Relaxed structures: I4/mmm TiAl3(001) on Fm-3m CdO(100)

4 cells of TiAl3(001) on 5 of CdO(100), with [010] along [01-3]; the film is strained by −2.5% and −2.5% in the plane and +0.9% along its normal. The learned potential PET-MAD placed the film on the substrate, for up to three pairs of terminations. DFT then relaxed up to 6 Å on each side of the interface, with the rest of the substrate held and the rest of the film rigid, and the same atoms of each slab alone.

The interface (36 Al, 50 Cd, 50 O and 12 Ti atoms), relaxed in r2SCAN+rVV10:
148
Lattice="3.3274 6.6548 0 -6.6548 3.3274 0 0 0 48" pbc="T T F"
Cd -1.663 1.662 6.772
O -3.328 3.326 6.765
O 0 3.326 6.765
Cd -4.99 4.989 6.772
Cd -1.663 4.989 6.772
Cd 1.665 4.989 6.772
O -3.328 6.654 6.765
O 0 6.654 6.765
O 3.327 6.654 6.765
Cd -1.663 8.317 6.772
O -1.668 1.662 9.109
Cd -3.33 3.325 9.096
Cd -0.003 3.325 9.096
O -4.995 4.989 9.109
O -1.668 4.989 9.109
O 1.66 4.989 9.109
Cd -3.33 6.653 9.096
Cd -0.003 6.653 9.096
Cd 3.325 6.653 9.096
O -1.668 8.317 9.109
O 0 0 11.437
Cd -1.664 1.664 11.437
O -3.327 3.327 11.437
O 0 3.327 11.437
Cd -4.991 4.991 11.437
Cd -1.664 4.991 11.437
Cd 1.664 4.991 11.437
O -3.327 6.655 11.437
O 0 6.655 11.437
Cd -1.664 8.319 11.437
Cd 0 0 13.789
O -1.664 1.664 13.789
Cd -3.327 3.327 13.789
Cd 0 3.327 13.789
O -4.991 4.991 13.789
O -1.664 4.991 13.789
O 1.664 4.991 13.789
Cd -3.327 6.655 13.789
Cd 0 6.655 13.789
O -1.664 8.319 13.789
O 0 0 16.142
Cd -1.664 1.664 16.142
O -3.327 3.327 16.142
O 0 3.327 16.142
Cd -4.991 4.991 16.142
Cd -1.664 4.991 16.142
Cd 1.664 4.991 16.142
O -3.327 6.655 16.142
O 0 6.655 16.142
Cd -1.664 8.319 16.142
Cd 0 0 18.495
O -1.664 1.664 18.495
Cd -3.327 3.327 18.495
Cd 0 3.327 18.495
O -4.991 4.991 18.495
O -1.664 4.991 18.495
O 1.664 4.991 18.495
Cd -3.327 6.655 18.495
Cd 0 6.655 18.495
O -1.664 8.319 18.495
O 0 0 20.848
Cd -1.664 1.664 20.848
O -3.327 3.327 20.848
O 0 3.327 20.848
Cd -4.991 4.991 20.848
Cd -1.664 4.991 20.848
Cd 1.664 4.991 20.848
O -3.327 6.655 20.848
O 0 6.655 20.848
Cd -1.664 8.319 20.848
Cd 0 0 23.201
O -1.664 1.664 23.201
Cd -3.327 3.327 23.201
Cd 0 3.327 23.201
O -4.991 4.991 23.201
O -1.664 4.991 23.201
O 1.664 4.991 23.201
Cd -3.327 6.655 23.201
Cd 0 6.655 23.201
O -1.664 8.319 23.201
Cd -1.718 1.608 25.473
Cd -1.674 4.972 25.467
Cd -1.683 8.307 25.487
O -6.623 3.319 25.602
O -3.331 3.38 25.616
O 0.052 3.399 25.582
Cd 1.728 4.942 25.575
Cd -4.985 5.042 25.563
O 0.023 6.572 25.558
O -3.253 6.624 25.734
Cd -0.725 2.992 27.686
Cd -4.025 2.986 27.833
Cd -0.084 6.612 27.817
Cd -0.29 0.301 27.926
O 2.004 4.97 27.996
O -4.868 5.194 28.061
Cd -2.962 6.643 28.079
O -2.227 4.136 28.973
O -2.711 1.718 29.682
O 0.3 3.773 29.666
Ti 1.896 4.954 29.838
Ti -5.42 5.417 29.806
Al -0.982 4.935 30.004
Ti -0.936 7.44 30.437
Al -1.351 0.975 30.564
Ti -3.073 3.41 30.585
Al -5.708 2.908 30.732
Al -3.311 6.26 30.87
Al -1.09 2.802 32.613
Al 0.59 6.182 32.562
Al 1.431 3.682 32.727
Al -4.416 4.509 32.716
Al -1.848 5.274 32.712
Al -3.587 2.013 32.837
Al -2.704 7.843 32.821
Al -0.274 0.347 32.93
Ti -0.26 4.507 34.802
Ti -1.899 1.172 34.873
Al 0.6 2.034 34.886
Ti -5.254 2.843 34.885
Al -2.749 3.66 34.905
Al 2.222 5.307 34.905
Ti -3.559 6.158 34.866
Al -1.057 6.996 34.905
Al -0.248 0.344 37.034
Al -3.576 2.007 37.034
Al -1.08 2.839 37.033
Al 1.415 3.671 37.034
Al -4.407 4.503 37.033
Al -1.912 5.335 37.034
Al 0.584 6.166 37.033
Al -2.743 7.83 37.033
Al -1.915 1.174 39.154
Ti 0.582 2.006 39.198
Al -5.242 2.838 39.154
Ti -2.745 3.67 39.198
Al -0.251 4.502 39.154
Ti 2.246 5.333 39.198
Al -3.579 6.165 39.154
Ti -1.082 6.997 39.198
Al -0.251 0.343 41.285
Al -3.579 2.007 41.285
Al -1.085 2.841 41.287
Al 1.413 3.671 41.285
Al -4.412 4.504 41.287
Al -1.915 5.334 41.285
Al 0.579 6.168 41.287
Al -2.748 7.832 41.287

The strained slab of I4/mmm TiAl3(001) alone (36 Al and 12 Ti atoms), relaxed in r2SCAN+rVV10:
48
Lattice="3.3274 6.6548 0 -6.6548 3.3274 0 0 0 24" pbc="T T F"
Al -1.906 1.145 6.521
Al -5.222 2.804 6.52
Al -0.231 4.468 6.52
Al -3.569 6.136 6.521
Ti 0.592 1.969 6.693
Ti -2.729 3.644 6.693
Ti 2.263 5.307 6.693
Ti -1.072 6.96 6.693
Al -0.236 0.311 8.778
Al -3.564 1.975 8.783
Al -1.068 2.806 8.781
Al 1.427 3.638 8.783
Al -4.396 4.47 8.781
Al -1.9 5.302 8.778
Al 0.595 6.134 8.781
Al -2.732 7.798 8.781
Al -2.731 3.639 10.95
Al 2.26 5.303 10.95
Ti -1.901 1.143 10.976
Al 0.595 1.974 10.95
Ti -5.227 2.806 10.976
Ti -0.236 4.47 10.976
Ti -3.564 6.134 10.976
Al -1.069 6.965 10.95
Al -0.237 0.311 13.127
Al -3.564 1.975 13.127
Al -1.068 2.807 13.126
Al 1.427 3.639 13.127
Al -4.395 4.47 13.126
Al -1.9 5.303 13.127
Al 0.596 6.134 13.126
Al -2.732 7.798 13.126
Al -1.903 1.142 15.246
Al -5.231 2.805 15.246
Al -0.24 4.469 15.246
Al -3.567 6.133 15.246
Ti 0.594 1.973 15.291
Ti -2.734 3.637 15.291
Ti 2.257 5.301 15.291
Ti -1.07 6.965 15.291
Al -0.24 0.311 17.377
Al -3.567 1.974 17.377
Al -1.073 2.808 17.379
Al 1.424 3.638 17.377
Al -4.4 4.472 17.379
Al -1.903 5.302 17.377
Al 0.591 6.136 17.379
Al -2.737 7.799 17.379

The interface (36 Al, 50 Cd, 50 O and 12 Ti atoms), relaxed in r2SCAN+rVV10:
148
Lattice="3.3274 6.6548 0 -6.6548 3.3274 0 0 0 48" pbc="T T F"
Cd -1.663 1.662 6.812
O -3.328 3.326 6.805
O 0 3.326 6.805
Cd -4.99 4.989 6.812
Cd -1.663 4.989 6.812
Cd 1.665 4.989 6.812
O -3.328 6.654 6.805
O 0 6.654 6.805
O 3.327 6.654 6.805
Cd -1.663 8.317 6.812
O -1.668 1.662 9.149
Cd -3.33 3.325 9.136
Cd -0.003 3.325 9.136
O -4.995 4.989 9.149
O -1.668 4.989 9.149
O 1.66 4.989 9.149
Cd -3.33 6.653 9.136
Cd -0.003 6.653 9.136
Cd 3.325 6.653 9.136
O -1.668 8.317 9.149
O 0 0 11.477
Cd -1.664 1.664 11.477
O -3.327 3.327 11.477
O 0 3.327 11.477
Cd -4.991 4.991 11.477
Cd -1.664 4.991 11.477
Cd 1.664 4.991 11.477
O -3.327 6.655 11.477
O 0 6.655 11.477
Cd -1.664 8.319 11.477
Cd 0 0 13.829
O -1.664 1.664 13.829
Cd -3.327 3.327 13.829
Cd 0 3.327 13.829
O -4.991 4.991 13.829
O -1.664 4.991 13.829
O 1.664 4.991 13.829
Cd -3.327 6.655 13.829
Cd 0 6.655 13.829
O -1.664 8.319 13.829
O 0 0 16.182
Cd -1.664 1.664 16.182
O -3.327 3.327 16.182
O 0 3.327 16.182
Cd -4.991 4.991 16.182
Cd -1.664 4.991 16.182
Cd 1.664 4.991 16.182
O -3.327 6.655 16.182
O 0 6.655 16.182
Cd -1.664 8.319 16.182
Cd 0 0 18.535
O -1.664 1.664 18.535
Cd -3.327 3.327 18.535
Cd 0 3.327 18.535
O -4.991 4.991 18.535
O -1.664 4.991 18.535
O 1.664 4.991 18.535
Cd -3.327 6.655 18.535
Cd 0 6.655 18.535
O -1.664 8.319 18.535
O 0 0 20.888
Cd -1.664 1.664 20.888
O -3.327 3.327 20.888
O 0 3.327 20.888
Cd -4.991 4.991 20.888
Cd -1.664 4.991 20.888
Cd 1.664 4.991 20.888
O -3.327 6.655 20.888
O 0 6.655 20.888
Cd -1.664 8.319 20.888
Cd 0 0 23.241
O -1.664 1.664 23.241
Cd -3.327 3.327 23.241
Cd 0 3.327 23.241
O -4.991 4.991 23.241
O -1.664 4.991 23.241
O 1.664 4.991 23.241
Cd -3.327 6.655 23.241
Cd 0 6.655 23.241
O -1.664 8.319 23.241
Cd -1.663 8.319 25.467
Cd -1.686 1.656 25.554
O 0.001 3.328 25.595
Cd -4.982 4.968 25.554
Cd -1.671 5.015 25.554
Cd 1.688 4.999 25.554
O -0.038 0.081 25.716
O -3.246 3.367 25.716
O -3.407 6.616 25.715
O 0.04 6.575 25.716
O -1.661 8.319 27.618
Cd 0.003 3.328 27.799
Cd -3.371 3.227 28.004
Cd -6.551 3.282 28.003
Cd -0.099 6.701 28.003
Cd -3.279 6.757 28.003
O -1.434 1.641 28.36
O -1.684 4.766 28.359
O 1.44 5.016 28.359
O -4.965 5.219 28.361
Al -1.263 1.72 30.187
Al -1.605 4.597 30.186
Al 1.271 4.937 30.186
Al -5.042 5.391 30.187
Al -3.875 3.108 30.697
Al -2.773 6.878 30.696
Al -0.217 7.207 30.696
Al -3.103 9.432 30.696
Ti 0.004 3.33 32.249
Ti -3.323 4.993 32.557
Ti 1.668 6.657 32.556
Al -2.453 2.477 32.742
Al -5.797 4.199 32.741
Al -0.848 5.787 32.743
Al -4.192 7.51 32.742
Ti -1.659 8.32 32.689
Al -0.814 1.662 34.766
Al -4.157 3.341 34.78
Al -1.663 4.148 34.766
Al 0.823 4.997 34.766
Al -4.983 5.838 34.766
Al -2.489 6.645 34.78
Al 0.016 7.491 34.78
Al -3.335 9.15 34.78
Ti -2.491 2.498 36.903
Ti -5.818 4.162 36.903
Ti -0.827 5.825 36.903
Ti -4.154 7.489 36.903
Al 0.003 3.329 36.962
Al -3.324 4.993 36.962
Al 1.667 6.657 36.962
Al -1.661 8.32 36.962
Al -0.829 1.667 39.112
Al -4.157 3.331 39.112
Al -1.661 4.162 39.113
Al 0.835 4.994 39.112
Al -4.989 5.825 39.113
Al -2.493 6.658 39.112
Al 0.003 7.489 39.113
Al -3.325 9.153 39.113
Ti 0 3.327 41.197
Ti -3.328 4.991 41.197
Ti 1.663 6.655 41.197
Ti -1.664 8.318 41.197
Al -2.496 2.494 41.278
Al -5.824 4.158 41.278
Al -0.833 5.822 41.278
Al -4.16 7.486 41.278

The strained slab of I4/mmm TiAl3(001) alone (36 Al and 12 Ti atoms), relaxed in r2SCAN+rVV10:
48
Lattice="3.3274 6.6548 0 -6.6548 3.3274 0 0 0 24" pbc="T T F"
Al -1.176 1.842 6.596
Al -3.793 3.15 6.595
Al -1.475 4.514 6.596
Al 1.198 4.814 6.595
Al -5.157 5.468 6.595
Al -2.839 6.833 6.596
Al -0.166 7.132 6.595
Al -3.139 9.506 6.596
Ti 0.011 3.328 8.667
Ti -3.317 4.992 8.667
Ti 1.674 6.656 8.667
Ti -1.653 8.319 8.667
Al -2.485 2.497 8.87
Al -5.812 4.16 8.87
Al -0.821 5.824 8.87
Al -4.148 7.488 8.87
Al -0.815 1.662 10.885
Al -4.158 3.334 10.885
Al -1.658 4.154 10.885
Al 0.833 4.997 10.885
Al -4.977 5.833 10.885
Al -2.479 6.653 10.885
Al 0.014 7.497 10.885
Al -3.321 9.145 10.885
Ti -2.487 2.5 13.017
Ti -5.814 4.163 13.017
Ti -0.823 5.827 13.017
Ti -4.15 7.491 13.017
Al 0.007 3.331 13.076
Al -3.32 4.995 13.076
Al 1.671 6.658 13.076
Al -1.657 8.322 13.076
Al -0.825 1.669 15.226
Al -4.153 3.332 15.226
Al -1.657 4.163 15.227
Al 0.838 4.996 15.226
Al -4.985 5.827 15.227
Al -2.489 6.66 15.226
Al 0.006 7.491 15.227
Al -3.321 9.154 15.227
Ti 0.003 3.329 17.311
Ti -3.324 4.993 17.311
Ti 1.667 6.656 17.311
Ti -1.66 8.32 17.311
Al -2.492 2.496 17.392
Al -5.82 4.16 17.392
Al -0.829 5.824 17.392
Al -4.156 7.487 17.392
